Relaxed crystal structures

Ag2HgTeI2 (Cmc21), relaxed in HSE06+D3:
{"group": "Cmc2_1", "cell": {"a": 14.676, "b": 7.301, "c": 7.246}, "sites": [["Ag", "8b", 0.1707, 0.3686, 0], ["Hg", "4a", 0, 0.0359, 0.5859], ["I", "8b", 0.1622, 0.2615, 0.3776], ["Te", "4a", 0, 0.2618, 0.8739]]}

AgHg2Te2I (Imm2), relaxed in HSE06+D3:
{"group": "Imm2", "cell": {"a": 13.794, "b": 4.533, "c": 6.448}, "sites": [["Ag", "2a", 0, 0, 0], ["Hg", "4c", 0.3029, 0, 0.0014], ["I", "2b", 0, 0.5, 0.2555], ["Te", "4c", 0.1542, 0, 0.7271]]}

AgHg2Te2I (Imm2), relaxed in HSE06+D3:
{"group": "Imm2", "cell": {"a": 4.664, "b": 4.619, "c": 18.901}, "sites": [["Ag", "2a", 0, 0, 0], ["I", "2b", 0, 0.5, 0.0917], ["Hg", "2a", 0, 0, 0.687], ["Te", "2b", 0, 0.5, 0.7623], ["Hg", "2a", 0, 0, 0.3511], ["Te", "2b", 0, 0.5, 0.429]]}

Ag2HgTeI2 (Imm2), no spin, relaxed in HSE06+D3:
{"group": "Imm2", "cell": {"a": 13.834, "b": 4.624, "c": 6.362}, "sites": [["Hg", "2a", 0, 0, 0], ["Te", "2b", 0, 0.5, 0.2192], ["Ag", "4c", 0.3363, 0, 0.9537], ["I", "4c", 0.1663, 0, 0.71]]}

AgHg2Te2I (Cmc21), relaxed in r2SCAN:
{"group": "Cmc2_1", "cell": {"a": 14.168, "b": 8.014, "c": 7.586}, "sites": [["Ag", "4a", 0, 0.1548, 0.5], ["I", "4a", 0, 0.1789, 0.875], ["Hg", "8b", 0.2017, 0.3557, 0.0057], ["Te", "8b", 0.155, 0.3327, 0.3642]]}

Hg7Te6I2 (Imm2), relaxed in r2SCAN:
{"group": "Imm2", "cell": {"a": 9.24, "b": 9.198, "c": 13.01}, "sites": [["Hg", "2b", 0, 0.5, 0.975], ["Hg", "2b", 0, 0.5, 0.3951], ["Hg", "2a", 0, 0, 0.5535], ["Hg", "8e", 0.287, 0.2523, 0.262], ["I", "4d", 0, 0.2584, 0.135], ["Te", "4d", 0, 0.2834, 0.6115], ["Te", "4c", 0.2122, 0, 0.8888], ["Te", "4c", 0.2312, 0, 0.3822]]}

AgHg4Te4I (Cm), relaxed in HSE06+D3:
{"group": "Cm", "cell": {"a": 32.034, "b": 4.552, "c": 4.597, "beta": 98.15}, "sites": [["Ag", "2a", 0, 0, 0], ["I", "2a", 0.5561, 0, 0.0619], ["Hg", "2a", 0.6145, 0, 0.5758], ["Te", "2a", 0.1576, 0, 0.7593], ["Hg", "2a", 0.2143, 0, 0.3627], ["Te", "2a", 0.7561, 0, 0.225], ["Hg", "2a", 0.8133, 0, 0.7314], ["Te", "2a", 0.3555, 0, 0.9456], ["Hg", "2a", 0.411, 0, 0.5369], ["Te", "2a", 0.9562, 0, 0.4585]]}

AgHg3Te3I (Cm), relaxed in r2SCAN:
{"group": "Cm", "cell": {"a": 15.492, "b": 4.666, "c": 16.149, "beta": 100.98}, "sites": [["Ag", "2a", 0.997, 0, 0.995], ["Ag", "2a", 0.7564, 0, 0.1312], ["Hg", "2a", 0.5152, 0, 0.2656], ["Hg", "2a", 0.2452, 0, 0.4057], ["Hg", "2a", 1.0056, 0, 0.523], ["Hg", "2a", 0.7582, 0, 0.6471], ["Hg", "2a", 0.506, 0, 0.7706], ["Hg", "2a", 0.2591, 0, 0.8989], ["I", "2a", 0.5661, 0, 0.1042], ["I", "2a", 0.3137, 0, 0.2359], ["Te", "2a", 0.0604, 0, 0.3576], ["Te", "2a", 0.817, 0, 0.4854], ["Te", "2a", 0.5687, 0, 0.6089], ["Te", "2a", 0.3185, 0, 0.736], ["Te", "2a", 0.0719, 0, 0.8558], ["Te", "2a", 0.8198, 0, 0.9861]]}

AgHg3Te3I (Cm), relaxed in HSE06+D3:
{"group": "Cm", "cell": {"a": 15.169, "b": 4.577, "c": 15.785, "beta": 101.07}, "sites": [["Ag", "2a", 0.997, 0, 0.995], ["Hg", "2a", 0.7565, 0, 0.11], ["Ag", "2a", 0.4899, 0, 0.2492], ["Hg", "2a", 0.2584, 0, 0.3621], ["Hg", "2a", 0.9779, 0, 0.512], ["Hg", "2a", 0.7446, 0, 0.6277], ["Hg", "2a", 0.5014, 0, 0.7504], ["Hg", "2a", 0.2414, 0, 0.87], ["I", "2a", 0.5584, 0, 0.095], ["Te", "2a", 0.307, 0, 0.2063], ["I", "2a", 0.0558, 0, 0.3463], ["Te", "2a", 0.7946, 0, 0.4621], ["Te", "2a", 0.5561, 0, 0.5894], ["Te", "2a", 0.3104, 0, 0.7148], ["Te", "2a", 0.0564, 0, 0.8427], ["Te", "2a", 0.8131, 0, 0.957]]}

AgHg3Te3I (Amm2), relaxed in r2SCAN:
{"group": "Amm2", "cell": {"a": 4.658, "b": 9.431, "c": 13.011}, "sites": [["Ag", "2a", 0, 0, 0], ["I", "2b", 0.5, 0, 0.132], ["Hg", "4e", 0.5, 0.282, 0.2593], ["Te", "4d", 0, 0.2596, 0.3772], ["Hg", "2a", 0, 0, 0.4825], ["Te", "2b", 0.5, 0, 0.6121]]}

AgHg2Te2I (Cm), relaxed in r2SCAN:
{"group": "Cm", "cell": {"a": 15.531, "b": 4.648, "c": 13.132, "beta": 114.87}, "sites": [["Ag", "2a", 0, 0, 0], ["Hg", "2a", 0.3151, 0, 0.1639], ["Ag", "2a", 0.6734, 0, 0.3399], ["Hg", "2a", 0.9786, 0, 0.4984], ["Hg", "2a", 0.3587, 0, 0.694], ["Hg", "2a", 0.6785, 0, 0.8454], ["I", "2a", 0.5021, 0, 0.1333], ["Te", "2a", 0.8285, 0, 0.2892], ["I", "2a", 0.169, 0, 0.4669], ["Te", "2a", 0.5091, 0, 0.6292], ["Te", "2a", 0.8391, 0, 0.7995], ["Te", "2a", 0.1603, 0, 0.9561]]}

AgHg2Te2I (Cm), relaxed in HSE06+D3:
{"group": "Cm", "cell": {"a": 15.245, "b": 4.622, "c": 12.656, "beta": 114.61}, "sites": [["Ag", "2a", 0, 0, 0], ["Hg", "2a", 0.3151, 0, 0.1533], ["Ag", "2a", 0.6735, 0, 0.3389], ["Hg", "2a", 0.9794, 0, 0.4883], ["Hg", "2a", 0.3563, 0, 0.6886], ["Hg", "2a", 0.6729, 0, 0.8334], ["I", "2a", 0.5013, 0, 0.1313], ["Te", "2a", 0.8257, 0, 0.2791], ["I", "2a", 0.1688, 0, 0.4651], ["Te", "2a", 0.5055, 0, 0.6192], ["Te", "2a", 0.838, 0, 0.7952], ["Te", "2a", 0.1567, 0, 0.9462]]}
